Relaxed point defects in Cu2In2MgS5 (C2221)

Each is one defect in a periodic cell, named by the atoms that it adds and removes. Nearby atoms may have rearranged, and its site needn't be the most stable one. Unless it was free, the lattice is the bulk crystal's, which may come from another functional.

Mg in place of one S atom (Cu16In16Mg9S39, charge +2), relaxed in r2SCAN+rVV10:
80
Lattice="0 11.0832 0 0 5.5416 -11.0491 -13.8769 2.7708 5.5245" pbc="T T T"
S -2.712 12.425 -9.852
S -2.632 7.008 -9.721
S -0.007 15.012 -9.677
In -1.127 10.993 -8.522
In -4.092 13.801 -8.321
Mg -6.873 16.648 -8.273
In -1.379 5.385 -8.243
In -4.125 8.428 -8.222
S -8.408 9.676 -6.962
S -8.362 15.201 -6.99
S -0.066 7.102 -6.922
S -5.505 12.407 -6.856
S -0.008 12.602 -6.937
S -5.478 6.921 -6.823
S -2.631 9.808 -6.831
S -2.799 15.222 -6.719
In -12.507 8.146 -5.59
Cu -4.104 11.099 -5.58
In -9.751 11.196 -5.575
Cu -1.373 13.834 -5.562
Cu -4.139 5.583 -5.512
Mg -6.962 8.351 -5.514
Cu -1.415 8.403 -5.511
Mg -6.937 13.876 -5.549
In -9.764 16.596 -5.516
In -12.729 13.787 -5.295
S -2.735 6.96 -4.313
S -2.758 12.497 -4.324
S -0.016 3.995 -4.178
S -5.46 9.793 -4.241
Mg -13.792 11.03 -4.162
S -5.554 15.379 -4.236
S -8.476 7.084 -4.078
S -11.295 9.802 -4.09
S -8.356 12.556 -4.07
S -11.143 15.223 -3.979
Mg -6.991 5.633 -2.778
In -1.353 5.57 -2.797
In -4.106 8.341 -2.761
Cu -9.865 8.449 -2.758
Mg -6.909 11.088 -2.769
In -1.417 11.098 -2.8
Cu -9.687 13.916 -2.792
In -4.197 13.882 -2.838
Cu -12.491 16.601 -2.746
Cu -12.057 10.756 -2.201
S -11.16 6.967 -1.562
S -8.387 9.656 -1.459
S -11.031 12.554 -1.465
S -8.368 4.145 -1.44
S -2.829 4.221 -1.293
S -5.514 6.907 -1.324
S -5.476 12.417 -1.309
S -2.721 9.732 -1.213
Cu -1.783 2.454 -0.48
Mg -6.927 2.801 -0.016
In -9.757 5.6 -0.009
Cu -4.188 5.597 0.014
In -12.475 8.315 0.03
Cu -1.389 8.27 -0.042
Mg -6.922 8.368 0.019
Cu -4.034 11.179 0.006
In -12.512 13.907 0.035
In -9.683 11.103 0.074
S -5.508 4.252 1.316
S -5.418 9.815 1.305
S -13.865 12.331 1.406
S -11.12 4.207 1.547
S -8.407 7.061 1.468
S -11.134 9.722 1.546
S -8.322 12.576 1.486
Cu -9.731 2.815 2.739
Cu -12.458 5.63 2.738
Mg -6.968 5.571 2.747
Cu -9.799 8.332 2.825
Cu -12.511 11.078 2.778
S -11.082 12.457 3.934
S -11.239 7.028 4.069
S -13.816 4.344 4.159
S -13.856 9.825 4.15

Mg in place of one S atom (Cu16In16Mg9S39, charge -2), loosely relaxed in r2SCAN+rVV10:
80
Lattice="0 11.0832 0 0 5.5416 -11.0491 -13.8769 2.7708 5.5245" pbc="T T T"
S -2.893 12.645 -9.834
Mg -0.617 8.619 -9.663
S -2.63 6.842 -9.583
S -0.004 15.061 -9.602
In -1.472 10.97 -8.512
Mg -6.878 11.099 -8.291
In -4.11 14.027 -8.264
Mg -6.962 16.667 -8.272
In -4.035 8.357 -8.166
In -0.809 5.514 -7.718
S -0.119 7.97 -7.398
S -8.32 9.599 -7.033
S -8.427 15.184 -7.036
S -5.558 12.531 -6.857
S -0.108 12.589 -6.943
S -5.498 6.858 -6.816
S -2.749 15.309 -6.678
S -2.969 9.888 -6.595
In -9.7 11.093 -5.625
In -12.489 8.212 -5.452
Mg -6.946 8.294 -5.525
Cu -1.438 8.561 -5.54
Cu -1.424 13.824 -5.508
Mg -6.998 13.928 -5.538
In -9.865 16.535 -5.537
Cu -4.081 5.634 -5.447
Cu -4.364 11.213 -5.404
In -12.566 13.296 -5.107
S -2.612 6.963 -4.271
S -2.826 12.476 -4.263
S -8.399 6.934 -4.15
S -5.538 15.378 -4.233
S -10.967 9.623 -4.054
S -5.584 9.741 -4.131
S -8.346 12.534 -4.094
S -0.065 3.812 -3.957
S -11.153 15.162 -3.987
Cu -12.065 11.211 -2.924
Mg -6.957 5.594 -2.757
In -4.045 8.334 -2.778
In -1.366 11.121 -2.774
In -4.196 13.908 -2.799
Cu -9.616 13.972 -2.798
In -1.258 5.535 -2.67
Cu -9.676 8.227 -2.724
Mg -6.985 11.093 -2.712
Cu -12.493 16.554 -2.719
S -11.031 6.812 -1.533
S -10.977 12.602 -1.514
S -8.265 4.094 -1.395
S -8.395 9.623 -1.412
S -5.492 6.905 -1.349
S -5.491 12.399 -1.308
S -0.004 1.549 -1.24
S -2.856 4.194 -1.207
S -2.689 9.713 -1.215
Cu -2.092 2.194 -0.528
In -12.778 8.102 -0.161
In -12.572 13.881 -0.062
In -9.724 5.507 0.045
Cu -1.321 8.265 0.002
Mg -6.888 8.359 0.011
In -9.873 11.005 0.033
Cu -3.965 11.223 0.001
Cu -4.199 5.607 0.083
Mg -6.923 13.804 0.06
S -5.5 9.907 1.278
S -5.478 4.169 1.351
S -8.31 6.999 1.435
S -11.315 9.577 1.417
S -8.435 12.497 1.439
S -11.152 4.123 1.537
S -13.839 12.331 1.45
Cu -9.799 8.341 2.618
Cu -9.779 2.749 2.766
Cu -12.561 10.919 2.841
Cu -12.422 5.52 2.875
S -11.032 6.953 3.95
S -11.172 12.434 3.965
S -13.772 9.673 4.354

Mg in place of one S atom (Cu16In16Mg9S39, charge -4), loosely relaxed in r2SCAN+rVV10:
80
Lattice="0 11.0832 0 0 5.5416 -11.0491 -13.8769 2.7708 5.5245" pbc="T T T"
S -2.897 12.603 -9.841
Mg -0.051 8.802 -9.665
S -2.761 6.731 -9.62
In -1.43 10.91 -8.606
Mg -6.876 11.095 -8.269
In -4.114 13.965 -8.258
Mg -6.936 16.683 -8.269
In -4.009 8.321 -8.218
In -0.903 5.506 -7.871
S -0.078 7.912 -7.465
S -8.345 9.632 -7.022
S -0.078 12.587 -7.005
S -8.377 15.231 -7.013
S -5.494 6.869 -6.811
S -5.515 12.468 -6.812
S -2.942 9.865 -6.672
S -2.75 15.241 -6.679
Cu -1.5 8.422 -5.652
Mg -6.922 8.348 -5.553
In -9.815 11.077 -5.597
Mg -6.999 13.882 -5.555
In -9.785 16.715 -5.568
Cu -4.127 5.551 -5.476
Cu -1.396 13.761 -5.497
Cu -4.194 11.222 -5.35
In -12.448 13.635 -5.187
S -2.657 6.907 -4.319
S -11.096 9.499 -4.202
S -5.557 9.776 -4.172
S -5.524 15.271 -4.222
S -8.308 7.014 -4.114
S -2.614 12.337 -4.128
S -8.365 12.502 -4.113
S -13.867 17.85 -4.147
S -0.049 3.85 -3.993
S -10.987 15.352 -3.975
Mg -6.948 5.527 -2.789
Cu -9.744 8.304 -2.79
In -4.064 8.312 -2.827
In -4.075 13.789 -2.829
Cu -9.595 13.967 -2.83
Cu -12.483 16.621 -2.753
In -1.266 5.53 -2.675
Mg -6.973 11.092 -2.735
Cu -11.817 10.873 -2.611
In -0.984 10.938 -2.506
S -11.024 6.869 -1.535
S -10.928 12.604 -1.511
S -8.294 4.109 -1.378
S -5.549 6.899 -1.4
S -8.398 9.639 -1.438
S -2.968 4.287 -1.265
S -5.503 12.396 -1.325
S -2.825 9.655 -1.236
In -12.858 8.14 -0.254
Cu -2.075 2.542 -0.196
In -12.614 13.842 -0.083
Mg -6.903 2.743 0.025
Mg -6.925 8.33 -0.036
Cu -1.378 8.314 -0.02
Cu -4.115 11.096 0.01
In -9.781 5.524 0.055
Cu -4.283 5.658 0.07
In -9.835 11.022 0.058
S -13.826 12.153 1.233
S -5.574 9.807 1.317
S -5.491 4.176 1.357
S -8.288 6.973 1.418
S -11.267 9.545 1.365
S -8.387 12.524 1.433
S -11.218 4.148 1.547
Cu -9.686 8.415 2.58
Cu -9.765 2.798 2.719
Cu -12.491 10.98 2.74
Cu -12.383 5.647 2.894
S -10.923 7.067 3.922
S -11.126 12.463 3.903
S -13.786 9.794 4.253
S -13.803 5.145 4.702
In -12.942 2.751 5.123

Mg in place of one S atom (Cu16In16Mg9S39, charge +1, atomic moments summing to 0.6 μB), relaxed in r2SCAN+rVV10:
80
Lattice="0 11.0832 0 0 5.5416 -11.0491 -13.8769 2.7708 5.5245" pbc="T T T"
S -2.678 12.421 -9.796
S -2.687 6.986 -9.722
S -0.01 15.034 -9.674
In -1.196 10.84 -8.421
In -4.072 13.796 -8.308
Mg -6.879 16.649 -8.289
In -1.374 5.427 -8.249
In -4.13 8.416 -8.192
S -8.378 9.657 -6.975
S -0.047 12.596 -6.952
S -8.351 15.222 -6.99
S -0.058 7.098 -6.887
S -5.498 6.897 -6.814
S -5.525 12.43 -6.846
S -2.778 9.792 -6.684
S -2.789 15.239 -6.718
In -12.515 8.184 -5.575
In -9.742 11.191 -5.614
Cu -1.381 13.832 -5.561
Cu -4.138 5.579 -5.503
Mg -6.964 8.335 -5.506
Cu -1.422 8.398 -5.499
Cu -4.196 11.138 -5.487
Mg -6.945 13.894 -5.539
In -9.781 16.602 -5.523
In -12.64 13.675 -5.423
S -2.737 6.945 -4.291
S -2.772 12.51 -4.298
S -0.025 3.993 -4.16
S -5.514 9.777 -4.186
Mg -13.764 11.298 -4.174
S -5.547 15.373 -4.216
S -8.47 7.068 -4.073
S -11.254 9.803 -4.095
S -8.37 12.56 -4.085
S -11.171 15.227 -4.029
Mg -6.985 5.628 -2.769
In -1.338 5.583 -2.763
In -4.1 8.338 -2.752
Cu -9.861 8.43 -2.769
Mg -6.943 11.112 -2.756
In -1.409 11.094 -2.8
Cu -9.726 13.934 -2.832
In -4.183 13.897 -2.801
Cu -12.506 16.58 -2.752
Cu -12.076 10.745 -2.228
S -11.17 6.956 -1.566
S -8.374 4.124 -1.461
S -8.396 9.655 -1.459
S -11.05 12.553 -1.496
S -2.809 4.219 -1.255
S -5.492 6.886 -1.317
S -5.489 12.422 -1.302
S -2.716 9.726 -1.207
Cu -1.761 2.446 -0.438
Mg -6.928 2.815 -0.01
In -9.757 5.588 -0.027
In -12.484 8.302 0.041
Cu -1.382 8.254 -0.031
Mg -6.899 8.371 -0.013
In -9.703 11.118 0.048
Cu -4.063 11.152 0.009
In -12.538 13.918 -0.003
Cu -4.148 5.611 0.056
S -5.495 4.246 1.322
S -5.427 9.795 1.315
S -8.353 7.035 1.406
S -13.86 12.335 1.396
S -11.118 4.187 1.515
S -11.125 9.734 1.53
S -8.33 12.574 1.468
Cu -9.73 2.818 2.733
Cu -12.444 5.618 2.731
Mg -6.95 5.571 2.745
Cu -9.692 8.374 2.716
Cu -12.5 11.089 2.774
S -11.083 7.015 3.908
S -11.09 12.483 3.94
S -13.818 4.349 4.142
S -13.829 9.838 4.154

Mg in place of one S atom (Cu16In16Mg9S39, charge -1, atomic moments summing to 0.6 μB), loosely relaxed in r2SCAN+rVV10:
80
Lattice="0 11.0832 0 0 5.5416 -11.0491 -13.8769 2.7708 5.5245" pbc="T T T"
Mg -0.454 8.505 -9.816
S -2.789 12.512 -9.801
S -2.627 6.85 -9.612
S -0.021 15.068 -9.589
In -1.316 10.939 -8.376
Mg -6.887 11.097 -8.279
In -4.047 13.958 -8.287
Mg -6.921 16.629 -8.272
In -4.062 8.343 -8.212
In -0.835 5.551 -7.724
S -0.265 8.075 -7.449
S -8.342 9.63 -6.995
S -8.427 15.181 -7.029
S -5.546 12.535 -6.87
S -0.051 12.597 -6.892
S -5.498 6.867 -6.822
S -2.962 9.899 -6.663
S -2.733 15.295 -6.692
In -9.724 11.135 -5.596
Cu -4.097 5.606 -5.486
In -12.485 8.179 -5.458
Mg -6.961 8.291 -5.522
Cu -1.493 8.584 -5.501
Cu -1.404 13.847 -5.492
Mg -6.991 13.924 -5.543
In -9.862 16.523 -5.525
Cu -4.343 11.214 -5.445
In -12.734 13.5 -5.25
S -2.649 6.965 -4.305
S -2.809 12.476 -4.273
S -5.563 9.746 -4.16
S -5.547 15.383 -4.236
S -8.415 6.934 -4.135
S -8.346 12.545 -4.081
S -0.022 3.85 -3.996
S -11.002 9.633 -4.043
S -11.193 15.142 -3.998
In -4.065 8.327 -2.78
In -1.387 11.124 -2.752
Cu -9.667 13.941 -2.799
In -4.213 13.895 -2.819
In -1.284 5.544 -2.733
Mg -6.968 5.584 -2.743
Cu -9.69 8.242 -2.72
Mg -6.975 11.08 -2.726
Cu -12.488 16.565 -2.728
Cu -12.056 10.965 -2.638
S -11.043 6.822 -1.529
S -10.979 12.565 -1.481
S -8.311 4.087 -1.403
S -8.374 9.609 -1.409
S -2.854 4.205 -1.25
S -5.483 6.889 -1.337
S -5.499 12.399 -1.312
S 0.001 1.567 -1.214
S -2.71 9.704 -1.21
Cu -2.139 2.208 -0.561
In -12.748 8.156 -0.182
Mg -6.877 8.341 0.024
Cu -1.36 8.286 0.033
Cu -3.981 11.225 -0.009
Mg -6.94 13.813 0.043
In -12.515 13.878 -0.004
In -9.727 5.523 0.054
Cu -4.185 5.598 0.078
In -9.811 10.999 0.062
S -5.494 4.181 1.336
S -5.448 9.857 1.285
S -11.293 9.583 1.421
S -13.859 12.35 1.448
S -8.325 7.005 1.456
S -8.399 12.49 1.466
S -11.124 4.136 1.578
Cu -9.804 8.331 2.659
Cu -9.74 2.748 2.785
Cu -12.532 10.975 2.785
Cu -12.431 5.526 2.88
S -11.095 6.985 3.997
S -11.152 12.433 3.963
S -13.83 9.774 4.256

Mg in place of one S atom (Cu16In16Mg9S39, charge -3, atomic moments summing to 0.7 μB), relaxed in r2SCAN+rVV10:
80
Lattice="0 11.0832 0 0 5.5416 -11.0491 -13.8769 2.7708 5.5245" pbc="T T T"
S -2.818 12.515 -9.821
Mg -0.05 8.704 -9.652
S -2.719 6.769 -9.634
In -1.262 10.974 -8.493
Mg -6.886 11.094 -8.263
In -4.073 13.914 -8.271
Mg -6.916 16.664 -8.277
In -4.033 8.326 -8.238
In -0.908 5.493 -7.866
S -0.141 7.931 -7.426
S -8.363 9.645 -7.005
S -8.378 15.237 -7.007
S -0.031 12.632 -6.942
S -5.494 6.879 -6.821
S -5.509 12.467 -6.818
S -2.904 9.892 -6.738
S -2.749 15.236 -6.686
Cu -1.53 8.465 -5.609
In -9.819 11.091 -5.575
Mg -6.991 13.886 -5.558
In -9.821 16.676 -5.558
Cu -4.138 5.545 -5.496
Mg -6.948 8.332 -5.548
Cu -1.41 13.78 -5.467
Cu -4.173 11.208 -5.386
In -12.619 13.706 -5.302
S -2.689 6.923 -4.338
S -11.129 9.525 -4.185
S -5.544 9.77 -4.2
S -5.523 15.281 -4.219
S -8.35 6.993 -4.113
S -2.622 12.338 -4.126
S -8.356 12.504 -4.11
S -13.862 17.853 -4.149
S -0.028 3.884 -4.022
S -11.061 15.269 -4.003
Mg -6.956 5.531 -2.782
Cu -9.754 8.331 -2.792
In -4.087 8.31 -2.816
In -4.093 13.792 -2.826
Cu -9.621 13.944 -2.838
Cu -12.464 16.621 -2.774
In -1.305 5.534 -2.73
Mg -6.955 11.083 -2.747
Cu -11.853 10.797 -2.52
In -1.028 10.96 -2.49
S -11.015 6.862 -1.551
S -10.954 12.583 -1.515
S -8.319 4.097 -1.399
S -5.544 6.885 -1.378
S -8.381 9.632 -1.44
S -2.939 4.274 -1.264
S -5.499 12.389 -1.318
S -2.832 9.641 -1.223
Cu -2.028 2.488 -0.279
In -12.819 8.161 -0.28
Mg -6.918 8.327 -0.015
Cu -1.387 8.316 0.002
Cu -4.089 11.114 0.019
In -12.571 13.849 -0.037
Mg -6.92 13.825 0.011
In -9.766 5.532 0.05
Cu -4.263 5.639 0.072
In -9.812 11.018 0.053
S -5.508 4.178 1.345
S -5.522 9.788 1.322
S -13.847 12.194 1.258
S -8.308 6.986 1.442
S -11.263 9.549 1.36
S -8.381 12.514 1.436
S -11.185 4.16 1.569
Cu -9.707 8.414 2.615
Cu -9.748 2.783 2.733
Cu -12.484 10.998 2.705
Cu -12.358 5.677 2.861
S -11.133 12.458 3.903
S -10.97 7.107 3.982
S -13.836 9.835 4.185
S -13.726 5.172 4.69
In -12.942 2.738 5.109

Mg in place of one Cu atom (Cu15In16Mg9S40, charge +1), relaxed in r2SCAN+rVV10:
80
Lattice="0 11.0832 0 0 5.5416 -11.0491 -13.8769 2.7708 5.5245" pbc="T T T"
S -2.745 12.453 -9.831
S -2.673 6.994 -9.742
In -1.341 11.08 -8.293
Mg -6.98 16.638 -8.255
In -1.31 5.515 -8.23
In -4.137 8.362 -8.234
In -4.076 13.794 -8.241
S -8.378 9.629 -6.976
S -8.39 15.173 -6.959
S -5.503 6.859 -6.838
S -5.515 12.385 -6.83
S -2.731 9.719 -6.737
S -2.754 15.243 -6.741
Cu -4.138 5.546 -5.528
In -12.489 8.315 -5.528
Mg -6.952 8.314 -5.529
Cu -1.374 8.315 -5.527
In -9.776 11.082 -5.537
Cu -4.139 11.078 -5.527
In -12.476 13.856 -5.529
Mg -6.948 13.855 -5.528
Cu -1.377 13.856 -5.526
In -9.776 16.635 -5.516
S -2.729 6.905 -4.32
S -2.753 12.464 -4.315
S -5.502 9.764 -4.215
S -5.513 15.32 -4.224
S -8.377 7.001 -4.077
S -13.854 12.315 -4.149
S -8.39 12.542 -4.092
S -13.873 17.854 -4.149
S -11.128 9.694 -3.985
S -11.131 15.243 -3.977
Mg -6.955 5.544 -2.766
In -1.342 5.544 -2.761
Cu -9.743 8.317 -2.762
In -4.136 8.259 -2.821
Cu -12.495 11.079 -2.764
Mg -6.981 11.071 -2.801
In -1.309 11.11 -2.823
Cu -9.745 13.858 -2.768
In -4.076 13.911 -2.813
Cu -12.502 16.629 -2.761
S -11.122 12.47 -1.557
S -8.391 4.101 -1.452
S -11.133 6.939 -1.549
S -8.375 9.635 -1.445
S -13.856 9.865 -1.363
S -5.542 12.458 -1.373
S -13.875 15.406 -1.381
S -5.499 6.853 -1.317
S -2.672 9.629 -1.314
S -2.744 4.17 -1.225
Mg -6.976 2.809 0.011
Cu -1.34 2.81 -0.022
In -9.787 5.545 -0.003
Cu -4.135 5.541 -0.004
In -12.481 8.314 0.015
Mg -6.977 8.276 -0.019
Cu -1.338 8.272 0.028
In -9.775 11.086 -0.002
Mg -4.098 11.081 -0.002
In -12.482 13.858 -0.022
S -5.498 4.228 1.313
S -13.874 6.765 1.374
S -8.392 6.988 1.448
S -5.542 9.705 1.369
S -13.855 12.305 1.356
S -8.375 12.537 1.442
S -11.133 4.148 1.542
S -11.121 9.7 1.551
Cu -9.743 2.772 2.761
Cu -12.502 5.541 2.756
Mg -6.955 5.541 2.756
Cu -9.744 8.316 2.767
Cu -12.496 11.09 2.759
S -11.131 6.928 3.97
S -11.129 12.475 3.977
S -13.875 4.317 4.143
S -13.857 9.855 4.144

In in place of one S atom (Cu16In17Mg8S39, charge +1), loosely relaxed in r2SCAN+rVV10:
80
Lattice="0 11.0832 0 0 5.5416 -11.0491 -13.8769 2.7708 5.5245" pbc="T T T"
S -2.702 12.458 -9.768
S -2.786 6.916 -9.735
S -0.006 15.075 -9.672
In -1.367 5.482 -8.259
In -4.105 13.844 -8.288
In -4.162 8.364 -8.195
In -1.483 10.954 -8.118
S -8.338 9.622 -6.999
S -8.352 15.217 -6.981
S -0.043 12.645 -6.913
S -5.524 6.848 -6.814
S -0.039 7.065 -6.846
S -5.531 12.438 -6.837
S -2.771 15.251 -6.724
S -2.932 9.706 -6.535
In -12.37 13.745 -5.701
In -12.51 8.252 -5.554
In -9.697 11.147 -5.625
Cu -4.138 5.56 -5.504
Mg -6.947 8.317 -5.505
Cu -1.407 8.346 -5.499
Mg -6.937 13.902 -5.522
Cu -1.386 13.869 -5.519
In -9.766 16.632 -5.53
Cu -4.269 11.175 -5.404
S -2.743 6.916 -4.274
S -2.773 12.508 -4.282
In -13.859 11.958 -4.158
S -5.513 15.349 -4.19
S -0.013 3.994 -4.125
S -8.415 7.026 -4.064
S -11.108 9.716 -4.09
S -5.558 9.762 -4.139
S -8.383 12.569 -4.093
S -11.17 15.252 -4.048
In -4.107 8.32 -2.755
Cu -9.785 8.355 -2.765
In -1.4 11.069 -2.809
Cu -9.767 13.921 -2.836
In -4.146 13.893 -2.754
Cu -12.506 16.609 -2.752
Mg -6.958 5.584 -2.748
In -1.34 5.575 -2.737
Mg -6.968 11.132 -2.746
Cu -12.208 10.732 -2.45
S -11.155 6.939 -1.556
S -11.13 12.505 -1.578
S -8.388 4.09 -1.473
S -8.395 9.654 -1.459
S -5.47 6.857 -1.308
S -5.498 12.423 -1.3
S -2.745 4.182 -1.188
S -2.724 9.706 -1.212
Cu -1.664 2.421 -0.295
Mg -6.935 2.812 -0.005
In -9.749 5.561 -0.026
Cu -1.379 8.279 -0.014
Mg -6.891 8.356 -0.047
In -9.743 11.124 -0.009
Cu -4.121 11.096 -0.012
In -12.53 13.899 -0.026
Cu -4.108 5.594 0.061
In -12.479 8.282 0.053
S -5.482 4.235 1.32
S -5.471 9.785 1.312
S -8.308 7.005 1.361
S -13.863 12.324 1.368
S -8.368 12.565 1.432
S -11.117 4.157 1.499
S -11.115 9.738 1.515
Cu -9.604 8.419 2.622
Cu -9.731 2.802 2.737
Cu -12.446 5.575 2.744
Mg -6.928 5.566 2.742
Mg -6.928 11.106 2.739
Cu -12.489 11.108 2.752
S -10.926 6.944 3.764
S -11.105 12.493 3.954
S -13.831 4.316 4.097
S -13.831 9.874 4.138

In in place of one S atom (Cu16In17Mg8S39, charge +3), relaxed in r2SCAN+rVV10:
80
Lattice="0 11.0832 0 0 5.5416 -11.0491 -13.8769 2.7708 5.5245" pbc="T T T"
S -2.733 12.474 -9.831
S -2.757 6.933 -9.75
S -0.003 15.062 -9.67
In -1.375 5.467 -8.264
In -4.135 13.861 -8.294
Mg -6.93 16.64 -8.287
In -4.177 8.371 -8.238
In -1.431 11.148 -8.201
S -8.374 9.631 -6.984
S -8.378 15.188 -6.975
S -0.056 7.079 -6.861
S -5.5 6.863 -6.825
S -5.505 12.411 -6.845
S -2.781 9.727 -6.681
S -2.769 15.237 -6.735
In -12.396 13.972 -5.652
In -12.51 8.236 -5.556
In -9.687 11.136 -5.563
Cu -4.14 5.549 -5.521
Mg -6.939 8.324 -5.521
Cu -1.43 8.337 -5.496
Cu -4.18 11.118 -5.485
Mg -6.929 13.881 -5.531
Cu -1.372 13.877 -5.523
In -9.726 16.654 -5.521
S -2.757 6.919 -4.293
S -2.749 12.495 -4.317
S -5.496 9.766 -4.201
In -13.841 11.787 -4.174
S -5.518 15.353 -4.215
S -8.403 7.048 -4.059
S -0.009 9.542 -4.144
S -11.131 9.707 -4.065
S -8.366 12.566 -4.072
S -11.128 15.261 -3.981
In -1.372 5.538 -2.791
Mg -6.956 5.579 -2.753
Cu -9.769 8.368 -2.755
Mg -6.931 11.1 -2.762
In -1.418 11.069 -2.804
Cu -9.733 13.893 -2.789
In -4.167 13.872 -2.799
Cu -12.491 16.632 -2.75
In -4.12 8.313 -2.75
Cu -12.202 10.754 -2.421
S -11.136 6.95 -1.553
S -8.382 4.101 -1.456
S -8.378 9.649 -1.452
S -11.107 12.499 -1.539
S -0.017 7.12 -1.417
S -13.865 15.432 -1.368
S -5.496 6.87 -1.304
S -5.488 12.419 -1.314
S -2.772 4.18 -1.23
S -2.741 9.717 -1.218
Cu -1.674 2.449 -0.327
Mg -6.933 2.796 -0.01
In -9.747 5.559 -0.016
Cu -4.133 5.588 0.024
In -12.463 8.297 0.03
Mg -6.924 8.34 0
Cu -1.388 8.308 -0.013
In -9.711 11.103 0.022
Cu -4.12 11.112 -0.011
In -12.507 13.867 0.017
S -5.496 4.25 1.306
S -5.474 9.801 1.307
S -13.869 6.759 1.373
S -8.376 7.014 1.44
S -11.105 4.149 1.524
S -11.128 9.725 1.539
S -8.359 12.564 1.455
Cu -12.442 5.549 2.714
Cu -9.723 8.334 2.733
Cu -12.498 11.116 2.749
Cu -9.728 2.777 2.753
Mg -6.944 5.554 2.753
S -11.101 6.931 3.92
S -11.109 12.471 3.964
S -13.832 4.312 4.099

In in place of one S atom (Cu16In17Mg8S39, charge -1), loosely relaxed in r2SCAN+rVV10:
80
Lattice="0 11.0832 0 0 5.5416 -11.0491 -13.8769 2.7708 5.5245" pbc="T T T"
S -2.926 6.831 -9.781
S -2.752 12.513 -9.788
In -0.024 8.779 -9.652
S -0.013 15.101 -9.656
In -1.225 10.979 -8.361
In -1.357 5.576 -8.286
Mg -6.933 11.106 -8.279
In -4.092 13.867 -8.274
Mg -6.948 16.657 -8.277
In -4.103 8.388 -8.202
S -8.361 9.654 -6.968
S -8.366 15.215 -6.955
S -0.048 12.728 -6.864
S -5.529 6.889 -6.825
S -5.535 12.448 -6.833
S -2.77 15.305 -6.741
S -2.834 9.763 -6.64
In -9.781 11.16 -5.594
Cu -4.169 5.579 -5.508
In -12.54 8.332 -5.513
Mg -6.959 8.33 -5.507
Cu -1.444 8.34 -5.521
Cu -4.231 11.121 -5.478
Mg -6.948 13.891 -5.511
Cu -1.446 13.901 -5.5
In -9.802 16.629 -5.507
In -12.662 13.737 -5.417
S -2.765 6.919 -4.269
S -2.8 12.49 -4.301
S -5.557 9.774 -4.161
S -5.496 15.32 -4.187
S -0.059 3.983 -4.059
S -8.348 6.971 -4.068
S -8.393 12.563 -4.085
S -10.979 9.604 -4.027
S -11.151 15.281 -3.995
In -1.424 10.986 -2.881
In -4.149 8.303 -2.759
Mg -6.986 11.114 -2.758
Cu -9.772 13.908 -2.808
Mg -6.944 5.53 -2.741
In -1.345 5.613 -2.689
Cu -9.674 8.26 -2.7
In -4.112 13.874 -2.732
Cu -12.511 16.632 -2.742
Cu -12.125 10.654 -2.395
S -11.138 12.495 -1.566
S -0.031 1.441 -1.519
S -11.13 6.938 -1.503
S -8.383 4.076 -1.439
S -8.374 9.655 -1.415
S -5.506 6.842 -1.3
S -5.543 12.425 -1.32
S -2.754 4.181 -1.163
S -2.782 9.704 -1.24
S -13.869 9.78 -1.235
Cu -1.752 2.329 -0.361
Mg -6.945 2.79 0.027
In -9.767 5.527 0.01
Mg -6.931 8.309 -0.005
Cu -1.397 8.32 -0.003
Cu -4.244 11.025 -0.045
In -9.783 11.109 0.014
In -12.563 13.921 -0.05
Cu -4.133 5.588 0.079
In -12.485 8.232 0.13
S -5.509 4.232 1.336
S -5.551 9.751 1.344
S -13.841 12.279 1.321
S -8.353 6.983 1.417
S -11.139 4.142 1.528
S -8.391 12.558 1.456
S -11.097 9.709 1.566
Cu -9.664 8.342 2.74
Cu -9.743 2.808 2.776
Cu -12.464 5.563 2.787
Cu -12.465 11.117 2.765
S -11.067 6.981 3.899
S -11.125 12.518 3.999
S -13.851 9.94 4.135

In in place of one S atom (Cu16In17Mg8S39, charge -3), loosely relaxed in r2SCAN+rVV10:
80
Lattice="0 11.0832 0 0 5.5416 -11.0491 -13.8769 2.7708 5.5245" pbc="T T T"
S -2.723 6.93 -9.769
S -2.757 12.394 -9.787
S -0.02 9.531 -9.691
S -0.075 15.092 -9.653
In -4.139 8.33 -8.308
In -1.304 5.609 -8.234
Mg -6.949 11.003 -8.214
In -1.302 11.073 -8.234
In -4.084 13.803 -8.241
S -8.342 9.433 -7.076
S -8.41 15.295 -7.116
S -5.486 6.827 -6.867
S -2.797 9.706 -6.754
S -5.559 12.434 -6.782
S -2.67 15.205 -6.754
Cu -4.045 5.546 -5.587
In -12.52 8.248 -5.586
Cu -1.371 8.333 -5.565
Mg -6.985 14.072 -5.604
In -9.755 16.714 -5.62
Mg -6.914 8.308 -5.529
In -9.461 11.097 -5.459
Cu -4.202 11.061 -5.499
Cu -1.331 13.737 -5.546
In -12.415 13.779 -5.536
S -2.696 6.903 -4.324
S -2.785 12.444 -4.304
S -0.039 3.984 -4.182
S -5.416 4.305 -4.233
S -8.372 7.007 -4.091
S -11.109 9.536 -4.116
S -0.109 9.513 -4.077
S -5.499 9.721 -4.129
S -11.336 15.533 -4.135
In -8.301 12.813 -3.655
Cu -12.362 11.063 -2.953
In -1.356 5.51 -2.755
Mg -6.943 5.551 -2.806
In -4.06 8.258 -2.761
In -1.414 11.052 -2.754
In -4.178 13.808 -2.783
Cu -9.743 8.316 -2.728
Cu -9.961 14.605 -2.669
Cu -12.66 16.677 -2.61
Mg -6.895 10.887 -2.468
S -10.558 12.457 -2.447
S -11.17 6.945 -1.5
S -0.071 1.519 -1.37
S -13.767 9.97 -1.416
S -2.787 4.136 -1.258
S -8.378 4.32 -1.311
S -5.51 6.857 -1.312
S -0.018 7.013 -1.337
S -13.773 15.219 -1.264
S -8.481 9.532 -1.234
S -2.754 9.645 -1.175
S -5.349 12.348 -1.176
In -10.104 11.303 -0.153
In -12.138 13.406 -0.074
Mg -6.964 13.826 -0.107
Cu -1.416 2.782 0
Cu -4.147 5.516 -0.008
Cu -1.39 8.242 0.037
In -12.515 8.356 0.034
Mg -6.971 8.251 0.081
Cu -4.051 11.01 0.131
In -9.856 5.654 0.177
S -5.537 4.207 1.286
S -8.389 12.523 1.289
S -5.482 9.705 1.359
S -11.204 4.164 1.541
S -8.35 6.991 1.602
S -11.141 9.639 1.578
Cu -9.779 2.73 2.608
Mg -6.955 11.164 2.633
Cu -12.585 5.516 2.747
Cu -12.582 11.003 2.724
Cu -9.836 8.255 2.85
S -11.181 12.455 3.859
S -11.176 6.807 3.99
